Relaxed surfaces of NaNpO3 (Pnma)

Miller indices refer to the conventional cell with roughly a = 5.8 Å, b = 8.3 Å, c = 5.8 Å. A slab's termination, or an adsorbate's site, needn't be the most stable one. Unless it was free, the lattice is the bulk crystal's, which may come from another functional.

A (121) slab (16 Na, 16 Np and 48 O atoms, net moment 32 μB), relaxed in r2SCAN:
80
Lattice="8.223 0 0 -0.0095 11.6749 0 0 0 26.669" pbc="T T F"
O 7.736 10.146 7.968
O 3.68 1.74 8.06
O 4.112 7.716 8.124
O 7.922 4.089 8.177
O 1.957 5.81 8.267
Na 1.927 8.771 8.51
Na 1.95 3.19 8.681
O 2.068 11.054 8.83
Na 5.955 3.019 8.894
Np 4.092 0.161 8.991
O 6.195 0.717 8.986
Np 8.176 5.784 8.987
Np 3.938 6.07 9.033
Na 6.178 8.691 9.009
Np -0.007 11.662 8.962
O 6.069 5.99 9.338
O 0.195 7.639 9.773
O 3.752 4.27 9.929
O 0.592 1.584 10.043
O 4.57 10.199 10.011
O 0.36 4.746 10.901
O 3.469 7.219 10.868
O 7.835 10.492 10.857
O 3.881 1.246 10.981
O 6.193 3.017 11.281
Na 6.057 0.178 11.68
Na 1.883 0.161 11.842
Na 6.291 5.822 11.848
O 6.134 8.24 11.76
Np 0.002 8.794 11.822
Np 4.113 3.023 11.883
Np 8.218 2.973 11.858
Np 4.099 8.867 11.874
O 2.069 9.436 12.033
Na 2.136 5.75 12.131
O 2.019 2.999 12.447
O 4.346 4.775 12.826
O 7.839 1.249 12.885
O 0.371 7.152 12.873
O 4.689 10.419 13.034
O 7.651 4.335 13.635
O 4.51 1.83 13.784
O 3.745 7.602 13.796
O 7.993 9.979 13.843
O 2.107 0.08 14.222
Na 1.98 9.004 14.538
O 2.047 5.318 14.636
Np 0.012 0.055 14.786
Np 4.131 0.106 14.811
Na 2.243 2.918 14.827
Np 0.017 5.887 14.795
Np 4.114 5.96 14.847
Na 6.048 8.932 14.821
O 6.206 6.514 14.909
Na 6.292 2.901 14.989
O 6.156 0.062 15.388
O 0.245 1.833 15.688
O 4.504 4.262 15.812
O 0.647 7.535 15.801
O 3.756 10.007 15.768
O 3.534 1.495 16.626
O 7.769 4.554 16.658
O 0.365 10.484 16.74
O 3.922 7.114 16.896
O 6.27 8.764 17.331
Np 0.178 8.683 17.636
O 6.154 2.362 17.683
Np 0.034 2.918 17.678
Np 4.124 3.092 17.707
Na 6.162 6.062 17.66
Np 4.164 8.97 17.682
Na 6.394 0.06 17.775
O 2.048 3.7 17.839
Na 2.166 11.564 17.988
Na 2.189 5.983 18.159
O 2.159 8.943 18.402
O 0.005 7.038 18.545
O 4.417 10.665 18.492
O 0.446 1.339 18.609
O 4.604 4.608 18.701

A (101) slab (12 Na, 12 Np and 36 O atoms, net moment 24 μB), relaxed in r2SCAN with the first 20 atoms held:
60
Lattice="8.223 0 0 0 8.2877 0 0 0 26.2818" pbc="T T F"
O 4.34 2.072 11.761
O 6.329 4.579 11.849
O 6.329 7.852 11.849
O 0.569 6.216 12.101
Np 0.014 0 12.316
Np 4.126 0 12.316
Np 0.014 4.144 12.316
Np 4.126 4.144 12.316
O 7.683 2.072 12.531
O 1.922 0.436 12.783
O 1.922 3.708 12.783
O 3.911 6.216 12.871
O 4.595 0.436 14.224
O 4.595 3.708 14.224
Na 1.949 6.216 14.244
Na 6.056 6.216 14.249
Na 2.195 2.072 14.5
Na 6.312 2.072 14.495
O 7.773 4.579 14.52
O 7.773 7.852 14.52
O 0.091 2.072 7.562
O 2.229 4.474 7.738
O 2.229 7.957 7.738
O 4.577 6.216 7.972
Np 0.044 0.053 8.179
Np 0.044 4.091 8.179
Np 4.098 4.165 8.269
Np 4.098 8.266 8.269
O 3.72 2.072 8.461
O 8.057 6.216 8.54
O 6.032 0.294 8.654
O 6.032 3.85 8.654
Na 1.876 6.216 10.134
Na 6.19 6.216 10.076
O 0.478 0.41 10.153
O 0.478 3.734 10.153
Na 2.158 2.072 10.416
Na 6.329 2.072 10.353
O 3.636 4.578 10.384
O 3.636 7.854 10.384
O 0.195 2.072 15.808
O 2.246 4.569 15.88
O 2.246 7.862 15.88
O 4.695 6.216 16.111
Np 4.127 0 16.397
Np 4.127 4.144 16.397
Np 0.03 4.151 16.423
Np 0.03 8.28 16.423
O 3.552 2.072 16.574
O 6.027 0.427 16.88
O 6.027 3.717 16.88
O 8.037 6.216 17.107
Na 5.886 6.216 18.137
O 0.422 0.473 18.236
O 0.422 3.671 18.236
O 3.744 4.536 18.24
Na 2.036 6.216 18.206
O 3.744 7.895 18.24
Na 2.097 2.072 18.385
Na 6.816 2.072 18.366

A (010) slab (8 Na, 8 Np and 24 O atoms, net moment 16 μB), relaxed in r2SCAN with the first 14 atoms held:
40
Lattice="5.8112 0 0 0 5.8179 0 0 0 30.239" pbc="T T F"
Np 0 0 12.229
Np 2.906 2.909 12.229
O 1.018 1.68 12.665
O 1.888 4.589 12.665
Na 2.909 0.177 14.301
O 3.45 2.669 14.301
Na 5.808 3.086 14.301
O 5.267 5.578 14.301
O 1.018 1.68 15.938
O 1.888 4.589 15.938
Np 0 0 16.373
Np 2.906 2.909 16.373
O 3.924 1.229 16.809
O 4.793 4.138 16.809
O 1.153 1.666 7.654
O 1.753 4.574 7.654
Np 0.042 0.007 8.111
Np 2.863 2.916 8.111
O 4.078 1.274 8.448
O 4.639 4.183 8.448
Na 5.769 2.753 10.084
Na 2.948 5.662 10.084
O 0.565 0.22 10.159
O 2.341 3.129 10.159
O 3.927 1.231 11.782
O 4.79 4.14 11.782
O 0.551 0.26 18.465
Na 5.796 2.734 18.53
O 2.355 3.169 18.465
Na 2.921 5.643 18.53
O 4.023 1.187 20.048
O 4.693 4.096 20.048
Np 0.005 0.048 20.483
Np 2.901 2.957 20.483
O 1.091 1.842 20.885
O 1.814 4.751 20.885
Na 3.046 0.333 22.29
O 3.402 2.734 22.316
Na 5.67 3.242 22.29
O 5.315 5.643 22.316

A (100) slab (8 Na, 8 Np and 24 O atoms, net moment 16 μB), relaxed in r2SCAN:
40
Lattice="5.8112 0 0 0 8.2877 0 0 0 26.4849" pbc="T T F"
O 1.676 4.371 7.948
O 1.676 8.06 7.948
O 5.253 6.216 8.514
Na 2.736 2.072 8.715
Na 2.946 6.216 8.692
Np 0.065 4.189 8.891
Np 0.065 8.242 8.891
O 0.437 2.072 9.039
O 4.11 0.317 9.796
O 4.11 3.826 9.796
O 1.191 4.555 10.796
O 1.191 7.877 10.796
Na 0.039 2.072 11.567
O 3.47 6.216 11.642
Np 2.931 4.159 11.758
Np 2.931 8.273 11.758
O 2.413 2.072 11.902
Na 0.019 6.216 12.076
O 4.619 0.382 12.798
O 4.619 3.762 12.798
O 1.713 4.526 13.687
O 1.713 7.906 13.687
Na 2.925 2.072 14.409
O 5.319 6.216 14.583
Np 0.026 0.015 14.727
Np 0.026 4.129 14.727
O 0.564 2.072 14.843
Na 2.945 6.216 14.918
O 4.097 0.411 15.689
O 4.097 3.733 15.689
O 1.204 4.461 16.689
O 1.204 7.97 16.689
O 3.343 6.216 17.446
Np 2.971 0.045 17.594
Np 2.971 4.098 17.594
Na 0.041 2.072 17.792
Na 5.641 6.216 17.77
O 2.347 2.072 17.971
O 4.582 0.227 18.537
O 4.582 3.916 18.537

A (001) slab (8 Na, 8 Np and 24 O atoms, net moment 16 μB), relaxed in r2SCAN:
40
Lattice="5.8179 0 0 0 8.2877 0 0 0 26.0527" pbc="T T F"
O 4.632 0.294 7.896
O 4.632 3.85 7.896
O 3.111 6.216 8.126
Na 5.654 6.216 8.432
Na 0.096 2.072 8.681
Np 2.99 4.181 8.746
Np 2.99 8.25 8.746
O 2.555 2.072 9.037
O 1.237 4.571 9.643
O 1.237 7.861 9.643
O 4.081 4.558 10.671
O 4.081 7.874 10.671
O 5.568 2.072 11.047
Na 3.068 2.072 11.506
Np 0.015 0 11.576
Np 0.015 4.144 11.576
Na 2.71 6.216 11.626
O 0.258 6.216 12.11
O 1.717 0.422 12.552
O 1.717 3.722 12.552
O 4.626 0.422 13.501
O 4.626 3.722 13.501
O 3.167 6.216 13.943
Na 5.619 6.216 14.426
Np 2.924 0 14.477
Na 0.159 2.072 14.546
Np 2.924 4.144 14.477
O 2.66 2.072 15.006
O 1.172 4.558 15.382
O 1.172 7.874 15.382
O 4.146 4.571 16.409
O 4.146 7.861 16.409
O 5.464 2.072 17.015
Np 0.081 4.181 17.307
Np 0.081 8.25 17.307
Na 3.005 2.072 17.372
Na 2.745 6.216 17.621
O 0.202 6.216 17.927
O 1.723 0.294 18.157
O 1.723 3.85 18.157

A (101) slab (12 Na, 12 Np and 36 O atoms, net moment 12.2 μB), relaxed in r2SCAN:
60
Lattice="8.223 0 0 0 8.2877 0 0 0 27.9311" pbc="T T F"
O 0.164 0.483 8.081
Na 6.377 2.072 8.145
O 0.164 3.661 8.081
Na 1.811 2.072 8.243
O 4.075 2.072 8.963
O 5.878 4.366 9.301
O 5.878 8.066 9.301
O 0.329 6.216 9.586
Np 4.016 0.048 9.873
Np 4.016 4.096 9.873
Np 8.09 4.166 9.85
Np 8.09 8.266 9.85
O 7.646 2.072 10.239
O 2.082 0.392 10.286
O 2.082 3.752 10.286
O 3.812 6.216 10.27
O 7.729 4.602 11.746
Na 1.917 6.216 11.726
Na 5.917 6.216 11.72
O 7.729 7.83 11.746
O 4.55 0.471 11.847
O 4.55 3.672 11.847
Na 2.221 2.072 12.082
Na 6.26 2.072 12.138
O 0.252 2.072 13.414
O 2.152 4.581 13.513
O 2.152 7.85 13.513
O 4.664 6.216 13.703
Np 0.01 0 13.966
Np 4.121 0 13.966
Np 0.01 4.144 13.966
Np 4.121 4.144 13.966
O 3.578 2.072 14.229
O 6.09 0.437 14.418
O 6.09 3.707 14.418
O 7.99 6.216 14.517
Na 1.982 6.216 15.793
Na 6.021 6.216 15.85
O 3.692 4.615 16.084
O 3.692 7.816 16.084
O 0.513 0.458 16.185
Na 2.325 2.072 16.211
Na 6.325 2.072 16.205
O 0.513 3.686 16.185
O 6.16 4.536 17.645
O 6.16 7.896 17.645
O 4.43 2.072 17.661
O 0.596 6.216 17.692
Np 0.152 0.022 18.081
Np 0.152 4.122 18.081
Np 4.226 4.192 18.059
Np 4.226 8.24 18.059
O 7.913 2.072 18.345
O 2.364 0.222 18.63
O 2.364 3.922 18.63
O 4.167 6.216 18.968
Na 6.431 6.216 19.688
Na 1.865 6.216 19.786
O 8.078 4.627 19.851
O 8.078 7.805 19.851

A (111) slab (12 Na, 12 Np and 36 O atoms, net moment 24 μB), relaxed in r2SCAN with the first 23 atoms held:
60
Lattice="8.223 0 0 4.1067 9.2515 0 0 0 27.0168" pbc="T T F"
O 8.692 6.967 11.333
O 1.913 1.287 11.497
O 8.782 3.837 12
Na 6.293 8.31 12.308
Na 10.409 8.312 12.303
O 6.32 5.414 12.502
O 3.902 3.494 12.69
O 4.585 0.647 12.788
Np 4.116 5.597 13.114
Np 8.228 5.597 13.114
O 7.763 1.296 13.44
O 4.331 7.7 13.538
O 10.136 5.78 13.726
Na 1.94 2.884 13.921
Na 6.047 2.882 13.925
O 7.673 7.358 14.228
O 2.213 0.655 14.731
O 7.763 4.227 14.895
Np 4.121 0.058 14.956
Np 8.232 0.058 14.956
O 4.585 5.14 15.016
O 10.136 8.712 15.18
O 4.676 2.009 15.684
O 4.286 8.774 8.043
Na 6.619 0.95 8.702
O 10.374 7.072 8.813
Na 1.966 0.875 8.884
O 7.917 5.559 9.032
Np 8.246 7.384 9.365
O 8.523 2.372 9.494
Np 4.047 7.51 9.461
O 4.378 0.137 9.556
O 3.601 2.926 9.807
Na 9.956 4.521 9.944
O 6.08 7.664 9.88
Na 6.227 4.661 10.318
O 11.716 9.217 10.709
O 6.264 2.482 11.099
O 3.8 6.054 11.1
Np 4.102 1.833 11.243
Np 8.2 1.894 11.329
Na 6.375 6.464 15.985
Na 10.396 6.461 15.962
O 2.038 3.648 16.253
O 4.605 8.043 16.421
O 8.083 1.631 16.452
Np 8.275 3.743 16.791
Np 4.196 3.79 16.8
O 7.817 8.787 17.099
O 8.551 5.803 17.268
O 6.344 3.834 17.38
Na 2.068 1.072 17.604
Na 5.937 1.071 17.629
O 3.725 5.78 17.897
O 3.854 2.61 18.21
Np 8.27 7.433 18.606
Np 4.205 7.558 18.579
O 10.246 8.102 18.653
O 6.3 6.966 18.915
O 0.543 0.018 19.098

A (201) slab (16 Na, 16 Np and 48 O atoms, net moment 32 μB), relaxed in r2SCAN with the first 32 atoms held:
80
Lattice="8.2877 0 0 0 12.9972 0 0 0 25.5738" pbc="T T F"
O 2.072 10.014 10.934
O 0.436 12.631 11.138
O 3.708 12.631 11.138
Na 6.216 3.977 11.235
Np 0 10.393 11.392
Np 4.144 10.393 11.392
Na 2.072 3.812 11.549
O 4.579 8.155 11.646
O 7.852 8.155 11.646
O 6.216 10.772 11.85
O 4.579 2.434 12.035
O 7.852 2.434 12.035
Na 6.216 0.07 12.533
O 6.216 5.898 12.664
Np 0 6.493 12.693
Np 4.144 6.493 12.693
O 2.072 7.087 12.721
Na 2.072 12.915 12.852
O 0.436 10.551 13.35
O 3.708 10.551 13.35
O 2.072 2.213 13.535
O 0.436 4.83 13.739
O 3.708 4.83 13.739
Na 6.216 9.173 13.836
Np 0 2.592 13.993
Np 4.144 2.592 13.993
O 4.579 0.354 14.247
O 7.852 0.354 14.247
Na 2.072 9.008 14.15
O 6.216 2.971 14.452
O 4.579 7.63 14.637
O 7.852 7.63 14.637
Na 2.072 2.373 7.955
O 2.072 4.72 8.285
O 0.412 0.558 8.533
O 3.732 0.558 8.533
O 0.284 7.08 8.581
O 3.859 7.08 8.581
Np 0.036 5.246 8.849
Np 4.108 5.246 8.849
Na 6.216 11.804 8.91
O 4.467 3.253 9.108
O 7.965 3.253 9.108
O 6.216 5.593 9.11
Na 2.072 11.928 9.216
Na 2.072 8.094 9.622
O 4.546 10.304 9.558
O 7.886 10.304 9.558
Na 6.216 7.976 9.651
O 6.216 0.809 10.13
Np 4.148 1.395 10.183
Np 8.284 1.395 10.183
O 2.072 1.945 10.306
O 0.372 5.377 10.992
O 3.772 5.377 10.992
Na 6.216 5.322 15.146
O 6.216 11.074 15.141
O 2.072 12.245 15.246
Np 4.15 11.667 15.26
Np 8.281 11.667 15.26
Na 2.072 5.384 15.372
O 0.387 2.673 16.227
O 3.757 2.673 16.227
O 0.336 9.985 16.32
O 3.808 9.985 16.32
Na 6.216 1.237 16.432
O 2.072 7.519 16.383
Na 2.072 1.075 16.619
Np 4.201 7.841 16.649
Np 8.23 7.841 16.649
O 4.419 5.628 16.925
O 8.013 5.628 16.925
O 4.545 12.582 16.903
O 7.887 12.582 16.903
O 6.216 8.348 17.306
Na 6.216 10.779 17.496
Np 4.15 3.818 17.876
Np 8.281 3.818 17.876
O 6.216 3.22 18.061
O 2.072 3.916 18.407
